Relaxed surfaces of CuScP2K2 (P-4m2)

Miller indices refer to the conventional cell with roughly a = 4.3 Å, c = 7.2 Å. A slab's termination, or an adsorbate's site, needn't be the most stable one. Unless it was free, the lattice is the bulk crystal's, which may come from another functional.

A (001) slab (2 Cu, 4 K, 4 P and 2 Sc atoms), relaxed in r2SCAN+rVV10:
12
Lattice="4.2599 0 0 0 4.2599 0 0 0 28.6077" pbc="T T F"
K 0 2.13 7.764
P 2.13 0 9.129
Cu 0 0 10.504
Sc 2.13 2.13 10.505
P 0 2.13 11.886
K 2.13 0 13.228
K 0 2.13 15.38
P 2.13 0 16.722
Cu 0 0 18.103
Sc 2.13 2.13 18.103
P 0 2.13 19.479
K 2.13 0 20.844

A (001) slab (3 Cu, 6 K, 6 P and 3 Sc atoms), relaxed in r2SCAN+rVV10 with the first 6 atoms held:
18
Lattice="4.2599 0 0 0 4.2599 0 0 0 36.204" pbc="T T F"
K 0 2.13 15.376
P 2.13 0 16.721
Cu 0 0 18.102
Sc 2.13 2.13 18.102
P 0 2.13 19.483
K 2.13 0 20.828
K 0 2.13 7.764
P 2.13 0 9.129
Cu 0 0 10.504
Sc 2.13 2.13 10.505
P 0 2.13 11.886
K 2.13 0 13.228
K 0 2.13 22.976
P 2.13 0 24.318
Cu 0 0 25.7
Sc 2.13 2.13 25.7
P 0 2.13 27.075
K 2.13 0 28.44
